Relaxed structures from a DFT study of V on Si's site at the C core of the basal 90° Shockley partial in SiC (P63mc)

They can include metastable forms and reference structures, such as a clean host or a free molecule. Learned potentials proposed many of the starting structures, and made any amorphous part.

The defect in the dipole's cell (C448Si447V, net moment 1 μB), relaxed in r2SCAN:
896
Lattice="19.5527 -20.1928 -1.5565 17.7566 20.1928 1.5522 0 0 12.3107" pbc="T T T"
C 8.894 -5.511 -0.065
C 17.58 -17.965 -0.015
Si 19.37 -17.34 -0.01
C 19.455 -15.448 -0.011
Si 15.939 -14.796 -0.011
Si 21.242 -14.821 -0.011
C 15.97 -12.906 -0.012
C 21.283 -12.918 -0.013
Si 14.206 -12.278 -0.012
Si 19.512 -12.287 -0.012
Si 24.851 -12.302 -0.018
C 14.205 -10.405 -0.013
C 19.521 -10.395 -0.011
C 24.864 -10.392 -0.013
Si 12.43 -9.795 -0.015
Si 17.742 -9.766 -0.011
Si 23.083 -9.751 -0.012
Si 28.433 -9.756 -0.015
C 12.413 -7.923 -0.02
C 17.721 -7.874 -0.011
C 23.076 -7.841 -0.009
C 28.443 -7.827 -0.008
Si 8.885 -7.359 -0.036
Si 14.173 -7.288 -0.013
Si 19.49 -7.24 -0.009
Si 24.858 -7.194 -0.008
Si 30.236 -7.203 -0.016
C 14.133 -5.413 -0.01
C 19.436 -5.35 -0.008
C 24.829 -5.283 -0.003
C 30.263 -5.286 -0.021
Si 10.651 -4.897 -0.024
Si 5.416 -4.812 -0.023
Si 15.875 -4.75 -0.007
Si 21.201 -4.705 -0.009
Si 32.084 -4.688 -0.012
Si 26.619 -4.616 0.031
C 10.668 -3.07 -0.022
C 5.504 -2.922 -0.019
C 15.773 -2.859 0.001
C 21.085 -2.81 -0.011
C 32.167 -2.783 -0.017
Si 13.985 -2.258 0.004
Si 3.801 -2.236 0.009
Si 19.264 -2.198 -0.005
Si 24.641 -2.114 0.012
Si 30.377 -2.107 -0.029
C 13.762 -0.37 0.033
C 19.052 -0.313 -0.002
C 36.017 -0.303 -0.006
C 26.564 -2.682 0.092
C 4.069 -0.341 0.069
Si 11.94 0.205 0.071
Si 5.944 0.257 0.101
Si 27.169 0.537 0.371
V 9.213 0.231 1.127
C 8.097 -3.031 1.363
Si 25.077 0.534 1.404
C 20.232 -17.978 1.532
Si 22.039 -17.358 1.536
C 22.119 -15.462 1.529
C 16.806 -15.433 1.527
Si 18.584 -14.807 1.527
Si 23.918 -14.844 1.524
C 13.326 -12.885 1.528
C 18.623 -12.912 1.527
C 23.953 -12.933 1.523
Si 16.856 -12.282 1.526
Si 22.177 -12.291 1.526
C 11.549 -10.415 1.526
C 16.86 -10.399 1.526
C 22.19 -10.391 1.527
C 27.539 -10.402 1.524
Si 9.773 -9.812 1.523
Si 15.085 -9.779 1.527
Si 20.408 -9.76 1.528
Si 25.76 -9.749 1.526
C 9.766 -7.949 1.511
C 15.064 -7.897 1.525
C 20.391 -7.861 1.529
C 25.762 -7.827 1.53
Si 11.531 -7.333 1.525
Si 16.824 -7.258 1.528
Si 22.167 -7.223 1.53
Si 27.55 -7.184 1.535
C 6.264 -5.455 1.514
C 11.512 -5.474 1.527
C 16.773 -5.373 1.531
C 22.118 -5.329 1.531
C 27.558 -5.265 1.547
Si 8.04 -4.883 1.456
Si 13.245 -4.796 1.528
Si 18.526 -4.726 1.531
Si 23.892 -4.674 1.534
Si 29.386 -4.654 1.533
C 2.899 -2.867 1.539
C 13.171 -2.911 1.541
C 18.411 -2.833 1.534
C 23.775 -2.78 1.536
C 29.457 -2.757 1.533
Si 6.405 -2.354 1.514
Si 11.397 -2.33 1.521
Si 16.607 -2.218 1.541
Si 21.937 -2.174 1.533
Si 33.121 -2.173 1.526
C 1.355 -0.314 1.549
C 21.69 -0.292 1.53
C 33.364 -0.28 1.5
Si 19.89 0.328 1.54
Si 35.165 0.337 1.523
Si 29.927 0.394 1.524
C 3.352 2.199 1.55
C 8.905 2.202 1.453
C 19.721 2.22 1.542
Si 5.176 2.807 1.545
Si 10.725 2.756 1.528
Si 16.145 2.819 1.546
Si 21.465 2.865 1.54
Si 31.858 2.893 1.543
C 5.246 4.706 1.536
C 10.682 4.667 1.535
C 16.062 4.711 1.543
C 21.393 4.749 1.545
C 31.921 4.778 1.543
Si 7.052 5.323 1.514
Si 12.463 5.316 1.542
Si 17.833 5.354 1.543
Si 28.425 5.456 1.548
C 7.075 7.241 1.529
C 12.442 7.229 1.542
C 17.795 7.25 1.543
C 23.117 7.281 1.547
C 28.425 7.319 1.542
Si 10.654 7.859 1.539
Si 16.01 7.869 1.543
Si 21.34 7.886 1.544
Si 26.65 7.912 1.548
C 10.658 9.777 1.542
C 16.006 9.764 1.544
C 21.329 9.765 1.542
C 26.643 9.773 1.538
Si 14.229 10.403 1.544
Si 19.558 10.396 1.543
Si 24.867 10.38 1.539
C 24.867 12.248 1.534
C 14.253 12.31 1.547
C 19.574 12.288 1.544
Si 16.043 12.93 1.546
Si 21.35 12.899 1.541
C 16.1 14.825 1.549
C 21.395 14.783 1.542
Si 17.896 15.451 1.549
Si 27.662 -2.092 1.607
C 11.106 -0.474 1.593
C 16.384 -0.332 1.558
Si 3.162 0.308 1.564
Si 14.556 0.28 1.583
C 14.372 2.174 1.551
C 30.083 2.287 1.558
C 24.909 2.386 1.551
Si 26.661 2.99 1.602
C 26.663 4.845 1.573
Si 23.144 5.403 1.551
C 18.011 17.348 1.555
Si 16.262 17.995 1.551
C 6.826 -0.505 1.74
C 28.157 -0.239 1.737
C 8.301 -0.593 2.584
Si 8.829 -2.396 2.927
Si 8.885 -7.346 3.045
C 8.883 -5.487 3.022
Si 24.682 -2.118 3.044
C 24.408 -0.237 3.001
C 30.822 -0.248 3.014
Si 22.551 0.36 3.049
Si 7.922 2.764 2.991
C 7.942 4.674 3.045
C 17.576 -17.964 3.065
Si 19.367 -17.34 3.068
C 19.452 -15.447 3.067
Si 15.949 -14.783 3.066
Si 21.24 -14.82 3.066
C 15.977 -12.899 3.067
C 21.282 -12.918 3.065
Si 14.208 -12.28 3.068
Si 19.51 -12.287 3.066
Si 24.852 -12.303 3.061
C 14.207 -10.408 3.066
C 19.52 -10.395 3.067
C 24.865 -10.392 3.065
Si 12.432 -9.8 3.064
Si 17.741 -9.767 3.067
Si 23.083 -9.752 3.066
Si 28.433 -9.755 3.066
C 12.42 -7.932 3.059
C 17.72 -7.875 3.067
C 23.076 -7.842 3.068
C 28.443 -7.826 3.075
Si 14.175 -7.289 3.063
Si 19.489 -7.241 3.068
Si 24.859 -7.196 3.069
Si 30.236 -7.203 3.076
C 14.135 -5.413 3.065
C 19.435 -5.352 3.07
C 24.832 -5.286 3.069
C 30.265 -5.286 3.084
Si 5.42 -4.812 3.061
Si 10.626 -4.847 3.051
Si 15.874 -4.748 3.07
Si 21.199 -4.707 3.07
Si 32.091 -4.696 3.074
Si 26.622 -4.618 3.076
C 10.588 -2.96 3.061
C 5.517 -2.925 3.063
C 15.769 -2.855 3.077
C 21.079 -2.815 3.07
C 32.186 -2.801 3.078
C 26.572 -2.686 3.078
Si 13.976 -2.251 3.083
Si 3.801 -2.243 3.075
Si 19.261 -2.199 3.074
Si 30.415 -2.111 3.07
C 13.685 -0.37 3.136
C 4.001 -0.343 3.099
C 19.042 -0.315 3.072
C 36.007 -0.301 3.074
Si 0.51 0.323 3.091
Si 5.799 0.26 3.14
Si 17.241 0.31 3.084
Si 32.566 0.361 3.051
C 6.065 2.148 3.07
C 11.647 2.112 3.086
C 17.065 2.203 3.081
C 22.351 2.247 3.081
C 32.711 2.255 3.076
C 27.526 2.376 3.148
Si 13.441 2.776 3.09
Si 18.82 2.842 3.078
Si 24.068 2.929 3.101
Si 34.486 2.871 3.076
Si 29.276 2.997 3.093
C 13.37 4.679 3.082
C 18.737 4.73 3.081
C 24.028 4.8 3.101
C 29.299 4.849 3.082
Si 9.755 5.29 3.069
Si 15.151 5.333 3.083
Si 20.497 5.373 3.082
Si 25.781 5.443 3.107
Si 31.069 5.434 3.081
C 9.757 7.217 3.078
C 15.119 7.238 3.082
C 20.461 7.262 3.082
C 25.768 7.309 3.091
Si 7.977 7.872 3.073
Si 13.331 7.862 3.082
Si 18.681 7.878 3.082
Si 23.992 7.902 3.085
Si 29.31 7.915 3.082
C 13.332 9.769 3.084
C 18.672 9.766 3.082
C 23.983 9.768 3.079
Si 11.554 10.422 3.082
Si 16.899 10.399 3.082
Si 22.212 10.39 3.08
C 11.57 12.346 3.085
C 16.921 12.298 3.084
C 22.219 12.271 3.079
Si 18.703 12.919 3.083
Si 23.994 12.867 3.073
Si 13.369 12.953 3.084
C 18.759 14.81 3.086
C 13.415 14.853 3.085
Si 20.545 15.43 3.083
Si 15.226 15.468 3.087
C 15.333 17.367 3.088
Si 18.919 17.981 3.093
Si 11.781 0.203 3.17
Si 27.876 0.564 3.443
Si 8.354 0.227 4.338
C 8.064 -3.023 4.51
Si 29.971 0.539 4.472
C 8.786 2.094 4.512
C 20.231 -17.977 4.606
Si 22.036 -17.356 4.61
C 22.117 -15.461 4.604
C 16.804 -15.435 4.605
Si 18.583 -14.809 4.607
Si 23.916 -14.843 4.599
C 13.322 -12.892 4.607
C 18.623 -12.913 4.606
C 23.951 -12.932 4.599
Si 16.856 -12.282 4.606
Si 22.177 -12.291 4.603
C 11.55 -10.415 4.603
C 16.86 -10.399 4.606
C 22.19 -10.391 4.605
C 27.539 -10.403 4.602
Si 9.774 -9.813 4.598
Si 15.085 -9.777 4.605
Si 20.408 -9.759 4.606
Si 25.76 -9.748 4.604
C 9.767 -7.95 4.585
C 15.063 -7.895 4.604
C 20.393 -7.859 4.607
C 25.761 -7.825 4.608
Si 11.531 -7.33 4.59
Si 16.824 -7.257 4.606
Si 22.17 -7.22 4.607
Si 27.545 -7.174 4.614
C 6.26 -5.463 4.595
C 11.512 -5.468 4.585
C 16.772 -5.373 4.609
C 22.125 -5.323 4.608
C 27.536 -5.241 4.626
Si 8.025 -4.879 4.563
Si 13.251 -4.803 4.604
Si 18.526 -4.726 4.609
Si 23.903 -4.667 4.607
Si 29.341 -4.602 4.609
C 2.902 -2.861 4.615
C 13.185 -2.923 4.614
C 18.41 -2.834 4.612
C 23.809 -2.764 4.599
C 29.339 -2.629 4.605
Si 11.419 -2.373 4.628
Si 6.39 -2.295 4.608
Si 16.609 -2.218 4.615
Si 21.948 -2.172 4.602
Si 33.132 -2.174 4.608
C 1.371 -0.315 4.635
C 16.4 -0.332 4.622
C 21.691 -0.292 4.579
C 33.365 -0.282 4.606
Si 14.586 0.284 4.635
Si 19.888 0.328 4.601
Si 35.163 0.338 4.616
Si 25.117 0.387 4.6
C 3.368 2.193 4.633
C 14.391 2.178 4.622
C 19.716 2.22 4.616
C 24.956 2.285 4.632
C 30.141 2.389 4.621
Si 10.679 2.687 4.601
Si 5.197 2.792 4.632
Si 16.155 2.823 4.62
Si 21.459 2.865 4.617
Si 31.892 2.935 4.617
C 10.651 4.623 4.613
C 5.253 4.697 4.619
C 16.068 4.713 4.62
C 21.39 4.75 4.621
C 26.661 4.832 4.649
C 31.94 4.807 4.618
Si 7.057 5.314 4.599
Si 12.449 5.297 4.618
Si 17.836 5.356 4.62
Si 23.138 5.415 4.627
Si 28.425 5.445 4.631
C 7.077 7.237 4.611
C 12.434 7.218 4.619
C 17.797 7.251 4.621
C 23.113 7.289 4.624
C 28.425 7.313 4.623
Si 10.652 7.86 4.617
Si 16.012 7.87 4.62
Si 21.338 7.89 4.621
Si 26.65 7.911 4.626
C 10.658 9.777 4.62
C 16.007 9.766 4.621
C 21.327 9.767 4.619
C 26.643 9.771 4.616
Si 14.23 10.406 4.621
Si 19.558 10.397 4.621
Si 24.868 10.382 4.617
C 14.253 12.313 4.623
C 19.574 12.289 4.621
C 24.868 12.252 4.611
Si 16.043 12.931 4.623
Si 21.35 12.9 4.619
C 16.1 14.826 4.625
C 21.397 14.784 4.619
Si 17.896 15.452 4.625
C 18.01 17.351 4.63
Si 16.258 17.996 4.628
Si 27.38 -2.063 4.674
C 6.598 -0.392 4.692
Si 3.192 0.302 4.66
Si 26.667 2.971 4.676
C 11.02 -0.543 4.836
C 26.893 -0.232 4.799
C 9.488 -0.56 5.533
Si 8.979 -2.394 5.981
C 17.58 -17.965 6.14
Si 19.37 -17.341 6.145
C 19.454 -15.448 6.145
Si 15.939 -14.796 6.144
Si 21.241 -14.821 6.144
C 15.97 -12.906 6.144
C 21.283 -12.919 6.143
Si 14.206 -12.278 6.143
Si 19.511 -12.287 6.144
Si 24.851 -12.304 6.137
C 14.205 -10.405 6.143
C 19.521 -10.395 6.144
C 24.865 -10.393 6.142
Si 12.43 -9.795 6.142
Si 17.742 -9.766 6.144
Si 23.083 -9.752 6.144
Si 28.434 -9.755 6.141
C 12.414 -7.923 6.137
C 17.721 -7.874 6.144
C 23.076 -7.842 6.146
C 28.444 -7.827 6.147
Si 8.885 -7.36 6.122
Si 14.173 -7.287 6.143
Si 19.49 -7.24 6.146
Si 24.858 -7.195 6.147
Si 30.236 -7.202 6.139
C 8.894 -5.512 6.096
C 14.133 -5.41 6.146
C 19.437 -5.35 6.147
C 30.263 -5.286 6.135
Si 10.648 -4.894 6.137
Si 5.412 -4.812 6.132
Si 15.876 -4.75 6.148
Si 21.201 -4.705 6.146
Si 32.084 -4.688 6.144
C 10.657 -3.063 6.148
C 5.495 -2.925 6.132
C 21.085 -2.81 6.144
C 32.167 -2.782 6.138
Si 19.265 -2.198 6.149
Si 30.378 -2.107 6.126
C 24.231 -0.26 6.104
C 36.018 -0.303 6.147
C 30.645 -0.216 6.079
Si 22.486 0.351 6.129
Si 32.499 0.371 6.124
C 11.684 2.12 6.142
Si 7.949 2.733 6.1
C 7.954 4.655 6.131
Si 9.757 5.287 6.148
C 24.83 -5.283 6.152
Si 26.619 -4.616 6.187
C 15.775 -2.859 6.156
C 26.564 -2.682 6.247
Si 13.991 -2.257 6.158
Si 3.796 -2.236 6.163
Si 24.641 -2.114 6.167
C 13.784 -0.369 6.181
C 4.056 -0.342 6.223
C 19.053 -0.313 6.151
Si 11.991 0.225 6.22
Si 0.506 0.324 6.164
Si 17.238 0.31 6.163
C 6.095 2.147 6.186
C 17.063 2.203 6.162
C 22.342 2.246 6.152
C 32.699 2.256 6.155
C 27.513 2.353 6.227
Si 13.461 2.793 6.153
Si 18.821 2.84 6.159
Si 24.062 2.933 6.155
Si 29.267 2.945 6.175
Si 34.481 2.867 6.157
C 13.378 4.688 6.157
C 18.737 4.728 6.16
C 24.025 4.802 6.159
C 29.292 4.818 6.168
Si 15.157 5.338 6.157
Si 20.497 5.372 6.161
Si 25.78 5.441 6.181
Si 31.063 5.423 6.159
C 9.757 7.216 6.154
C 15.122 7.24 6.159
C 20.461 7.261 6.16
C 25.768 7.307 6.167
Si 7.977 7.872 6.15
Si 13.333 7.861 6.157
Si 18.681 7.878 6.16
Si 23.992 7.901 6.163
Si 29.31 7.916 6.159
C 13.334 9.767 6.159
C 18.672 9.766 6.16
C 23.983 9.768 6.157
Si 11.556 10.417 6.16
Si 16.899 10.399 6.16
Si 22.211 10.389 6.158
C 11.576 12.335 6.163
C 16.921 12.299 6.162
C 22.218 12.269 6.157
Si 13.371 12.95 6.164
Si 18.703 12.92 6.161
Si 23.992 12.864 6.152
C 13.421 14.849 6.167
C 18.759 14.811 6.162
Si 20.546 15.433 6.161
Si 15.229 15.467 6.165
C 15.34 17.365 6.168
Si 18.922 17.982 6.171
Si 5.928 0.25 6.28
Si 27.169 0.537 6.527
Si 9.414 0.204 7.359
C 8.074 -3.031 7.523
Si 8.033 -4.88 7.615
Si 25.077 0.534 7.559
C 8.966 2.099 7.573
C 20.231 -17.979 7.687
Si 22.037 -17.359 7.69
C 22.118 -15.463 7.684
C 16.806 -15.433 7.682
Si 18.584 -14.808 7.682
Si 23.916 -14.845 7.677
C 13.326 -12.885 7.683
C 18.623 -12.912 7.682
C 23.952 -12.934 7.678
Si 16.856 -12.282 7.682
Si 22.177 -12.292 7.681
C 11.549 -10.415 7.681
C 16.86 -10.399 7.682
C 22.19 -10.391 7.682
C 27.54 -10.402 7.679
Si 9.773 -9.812 7.679
Si 15.085 -9.779 7.682
Si 20.408 -9.76 7.683
Si 25.76 -9.749 7.681
C 9.767 -7.949 7.667
C 15.065 -7.897 7.68
C 20.391 -7.861 7.685
C 25.763 -7.828 7.685
Si 11.532 -7.331 7.681
Si 16.825 -7.258 7.683
Si 22.167 -7.223 7.685
Si 27.55 -7.184 7.69
C 6.259 -5.458 7.669
C 11.512 -5.47 7.684
C 16.774 -5.373 7.686
C 22.119 -5.329 7.687
C 27.558 -5.265 7.702
Si 13.245 -4.791 7.684
Si 18.528 -4.726 7.686
Si 23.892 -4.674 7.689
Si 29.386 -4.654 7.688
C 2.894 -2.869 7.694
C 13.171 -2.901 7.696
C 18.414 -2.833 7.689
C 23.774 -2.78 7.691
C 29.457 -2.757 7.688
Si 6.376 -2.359 7.677
Si 11.4 -2.316 7.68
Si 16.612 -2.218 7.695
Si 21.937 -2.174 7.688
Si 33.122 -2.173 7.682
C 11.161 -0.425 7.742
C 1.349 -0.315 7.705
C 16.393 -0.332 7.711
C 21.689 -0.292 7.686
C 33.365 -0.281 7.655
Si 3.154 0.305 7.721
Si 14.574 0.283 7.735
Si 19.889 0.328 7.695
Si 35.166 0.336 7.678
Si 29.927 0.394 7.679
C 3.352 2.197 7.706
C 14.378 2.177 7.706
C 19.72 2.22 7.698
C 30.083 2.287 7.713
C 24.909 2.386 7.707
Si 5.179 2.802 7.7
Si 10.752 2.758 7.674
Si 16.149 2.821 7.701
Si 21.465 2.864 7.695
Si 31.858 2.893 7.699
C 5.246 4.703 7.693
C 10.685 4.662 7.689
C 16.064 4.712 7.698
C 21.393 4.749 7.7
C 26.663 4.845 7.729
C 31.921 4.778 7.698
Si 7.054 5.315 7.668
Si 12.467 5.317 7.696
Si 17.835 5.355 7.698
Si 23.144 5.403 7.706
Si 28.425 5.456 7.703
C 7.076 7.237 7.685
C 12.442 7.228 7.697
C 17.796 7.251 7.698
C 23.117 7.281 7.702
C 28.425 7.319 7.698
Si 10.654 7.857 7.694
Si 16.011 7.87 7.699
Si 21.34 7.886 7.699
Si 26.65 7.912 7.703
C 10.658 9.776 7.698
C 16.007 9.765 7.699
C 21.328 9.765 7.697
C 26.643 9.773 7.694
Si 14.23 10.403 7.699
Si 19.558 10.396 7.698
Si 24.867 10.381 7.695
C 24.867 12.248 7.689
C 14.253 12.31 7.702
C 19.573 12.287 7.699
Si 16.043 12.93 7.701
Si 21.349 12.899 7.696
C 16.1 14.825 7.703
C 21.393 14.782 7.697
Si 17.897 15.451 7.703
C 18.012 17.348 7.707
Si 16.262 17.995 7.705
Si 27.662 -2.092 7.763
Si 26.661 2.99 7.757
C 6.742 -0.521 7.902
C 28.157 -0.239 7.892
C 8.263 -0.526 8.603
Si 8.81 -2.355 9.067
Si 7.938 2.724 9.131
C 17.575 -17.964 9.22
Si 19.366 -17.34 9.224
C 19.452 -15.447 9.222
Si 15.949 -14.783 9.222
Si 21.24 -14.82 9.221
C 15.977 -12.899 9.222
C 21.281 -12.918 9.22
Si 14.208 -12.28 9.223
Si 19.51 -12.287 9.221
Si 24.853 -12.304 9.214
C 14.207 -10.408 9.221
C 19.52 -10.395 9.222
C 24.866 -10.393 9.22
Si 12.433 -9.8 9.219
Si 17.741 -9.767 9.222
Si 23.084 -9.752 9.221
Si 28.433 -9.755 9.221
C 12.421 -7.933 9.213
C 17.72 -7.875 9.223
C 23.076 -7.842 9.223
C 28.443 -7.826 9.23
Si 8.884 -7.346 9.2
Si 14.175 -7.288 9.217
Si 19.489 -7.241 9.224
Si 24.859 -7.196 9.224
Si 30.236 -7.203 9.231
C 8.881 -5.487 9.175
C 14.137 -5.412 9.217
C 19.435 -5.352 9.226
C 24.832 -5.286 9.225
C 30.265 -5.287 9.239
Si 5.412 -4.82 9.218
Si 10.62 -4.838 9.203
Si 15.877 -4.749 9.225
Si 21.199 -4.707 9.225
Si 32.091 -4.696 9.229
Si 26.622 -4.618 9.231
C 5.5 -2.94 9.225
C 10.576 -2.944 9.207
C 15.775 -2.856 9.231
C 21.079 -2.815 9.226
C 32.186 -2.801 9.233
C 26.572 -2.686 9.234
Si 13.987 -2.252 9.237
Si 3.79 -2.247 9.233
Si 19.262 -2.199 9.229
Si 24.681 -2.118 9.2
Si 30.415 -2.111 9.225
C 19.042 -0.315 9.229
C 36.005 -0.301 9.23
C 24.408 -0.236 9.156
C 30.822 -0.249 9.169
Si 0.507 0.322 9.247
Si 17.241 0.31 9.242
Si 22.55 0.36 9.205
Si 32.566 0.36 9.207
C 6.066 2.134 9.222
C 11.659 2.114 9.243
C 17.064 2.203 9.239
C 22.351 2.247 9.237
C 32.711 2.254 9.231
Si 13.448 2.78 9.247
Si 18.819 2.842 9.235
Si 34.486 2.87 9.231
Si 29.276 2.997 9.248
C 7.951 4.648 9.184
C 13.373 4.681 9.237
C 18.737 4.73 9.237
C 29.299 4.849 9.238
Si 9.757 5.282 9.222
Si 15.153 5.334 9.238
Si 20.497 5.373 9.238
Si 31.07 5.434 9.237
C 9.756 7.212 9.232
C 15.12 7.239 9.238
C 20.461 7.262 9.238
C 25.768 7.309 9.246
Si 7.977 7.87 9.226
Si 13.332 7.861 9.238
Si 18.681 7.877 9.237
Si 23.992 7.902 9.241
Si 29.31 7.915 9.237
C 13.332 9.769 9.239
C 18.672 9.765 9.237
C 23.983 9.768 9.235
Si 11.554 10.422 9.237
Si 16.899 10.399 9.238
Si 22.211 10.389 9.236
C 11.57 12.346 9.241
C 16.92 12.298 9.24
C 22.218 12.27 9.235
Si 18.701 12.918 9.239
Si 23.992 12.866 9.228
Si 13.369 12.953 9.239
C 18.757 14.809 9.241
C 13.415 14.853 9.24
Si 20.543 15.428 9.238
Si 15.226 15.468 9.242
C 15.334 17.367 9.243
Si 18.916 17.98 9.248
C 13.711 -0.369 9.288
C 3.977 -0.348 9.263
Si 5.769 0.241 9.295
Si 11.842 0.208 9.33
C 27.526 2.376 9.304
Si 24.068 2.929 9.256
C 24.028 4.8 9.256
Si 25.78 5.443 9.262
Si 27.876 0.564 9.599
Si 8.35 0.204 10.416
Si 29.971 0.539 10.627
C 9.767 -7.95 10.739
Si 11.531 -7.329 10.743
C 11.512 -5.467 10.733
Si 8.023 -4.876 10.71
C 8.057 -3.019 10.651
C 21.69 -0.292 10.735
C 8.787 2.085 10.667
Si 7.058 5.309 10.741
C 20.231 -17.977 10.761
Si 22.036 -17.355 10.764
C 22.118 -15.461 10.758
C 16.804 -15.435 10.761
Si 18.583 -14.809 10.762
Si 23.917 -14.843 10.752
C 13.322 -12.892 10.762
C 18.623 -12.913 10.761
C 23.952 -12.932 10.753
Si 16.856 -12.282 10.762
Si 22.177 -12.291 10.758
C 11.55 -10.415 10.758
C 16.86 -10.399 10.762
C 22.19 -10.391 10.76
C 27.539 -10.404 10.756
Si 9.774 -9.813 10.753
Si 15.085 -9.778 10.76
Si 20.409 -9.759 10.761
Si 25.76 -9.748 10.759
C 15.064 -7.895 10.758
C 20.393 -7.859 10.762
C 25.761 -7.826 10.763
Si 16.824 -7.257 10.761
Si 22.169 -7.22 10.763
Si 27.545 -7.175 10.769
C 6.258 -5.466 10.751
C 16.773 -5.373 10.764
C 22.125 -5.323 10.764
C 27.536 -5.241 10.781
Si 13.254 -4.806 10.756
Si 18.526 -4.726 10.765
Si 23.903 -4.667 10.762
Si 29.341 -4.602 10.765
C 2.899 -2.863 10.776
C 13.195 -2.929 10.763
C 18.41 -2.834 10.768
C 23.809 -2.764 10.754
C 29.339 -2.629 10.76
Si 11.432 -2.378 10.767
Si 6.384 -2.303 10.759
Si 16.61 -2.218 10.773
Si 21.948 -2.172 10.758
Si 33.132 -2.174 10.764
Si 27.38 -2.063 10.829
C 6.606 -0.406 10.835
C 1.366 -0.316 10.796
C 16.398 -0.333 10.782
C 33.364 -0.282 10.762
Si 3.184 0.301 10.819
Si 14.583 0.283 10.801
Si 19.888 0.327 10.758
Si 35.163 0.337 10.772
Si 25.117 0.387 10.755
C 3.365 2.192 10.787
C 14.386 2.177 10.783
C 19.716 2.22 10.772
C 24.956 2.285 10.788
C 30.141 2.389 10.776
Si 10.676 2.683 10.756
Si 5.195 2.789 10.778
Si 16.153 2.822 10.779
Si 21.458 2.865 10.773
Si 31.892 2.935 10.772
Si 26.667 2.971 10.831
C 10.65 4.62 10.767
C 5.253 4.694 10.77
C 16.067 4.712 10.776
C 21.39 4.75 10.776
C 26.661 4.832 10.804
C 31.94 4.807 10.774
Si 12.448 5.295 10.773
Si 17.836 5.355 10.776
Si 23.138 5.415 10.782
Si 28.425 5.445 10.786
C 7.077 7.233 10.759
C 12.434 7.216 10.774
C 17.797 7.251 10.776
C 23.113 7.289 10.779
C 28.425 7.313 10.778
Si 10.652 7.858 10.771
Si 16.012 7.869 10.776
Si 21.337 7.889 10.777
Si 26.65 7.911 10.782
C 10.658 9.776 10.775
C 16.007 9.765 10.777
C 21.327 9.766 10.775
C 26.643 9.771 10.771
Si 14.23 10.405 10.777
Si 19.557 10.396 10.776
Si 24.868 10.382 10.772
C 14.253 12.313 10.778
C 19.572 12.287 10.777
C 24.868 12.252 10.766
Si 16.043 12.931 10.778
Si 21.348 12.897 10.775
C 16.099 14.826 10.78
C 21.391 14.779 10.775
Si 17.896 15.452 10.781
C 18.01 17.351 10.787
Si 16.258 17.995 10.784
C 11.06 -0.549 10.94
C 26.893 -0.232 10.954
C 9.544 -0.6 11.531
Si 8.998 -2.389 12.11
C 30.645 -0.216 12.234
Si 7.929 2.754 12.249
C 24.231 -0.26 12.259
Si 0.504 0.324 12.322
Si 17.235 0.309 12.322
Si 22.487 0.351 12.285
Si 32.499 0.371 12.279
C 6.087 2.15 12.336
C 11.659 2.11 12.307
C 17.062 2.202 12.319
C 22.343 2.246 12.307
C 32.699 2.256 12.31
Si 13.447 2.785 12.314
Si 18.82 2.84 12.315
Si 24.063 2.933 12.31
Si 29.267 2.945 12.331
Si 34.481 2.868 12.313
C 7.948 4.67 12.278
C 13.373 4.683 12.313
C 18.737 4.728 12.315
C 24.025 4.802 12.314
C 29.292 4.818 12.324
Si 9.757 5.289 12.302
Si 15.153 5.334 12.313
Si 20.497 5.372 12.316
Si 25.78 5.44 12.336
Si 31.063 5.423 12.315
C 9.757 7.217 12.309
C 15.12 7.238 12.314
C 20.461 7.261 12.316
C 25.768 7.307 12.322
Si 7.977 7.87 12.303
Si 13.332 7.86 12.312
Si 18.681 7.877 12.316
Si 23.992 7.901 12.318
Si 29.31 7.916 12.315
C 13.334 9.766 12.314
C 18.672 9.765 12.315
C 23.983 9.768 12.312
Si 11.556 10.417 12.315
Si 16.898 10.399 12.316
Si 22.211 10.388 12.313
C 11.576 12.335 12.318
C 16.92 12.298 12.317
C 22.218 12.268 12.312
Si 13.371 12.95 12.319
Si 18.702 12.919 12.316
Si 23.992 12.862 12.307
C 13.421 14.849 12.322
C 18.758 14.81 12.319
Si 20.544 15.431 12.317
Si 15.229 15.467 12.321
C 15.34 17.365 12.324
Si 18.92 17.981 12.329
C 27.513 2.353 12.382
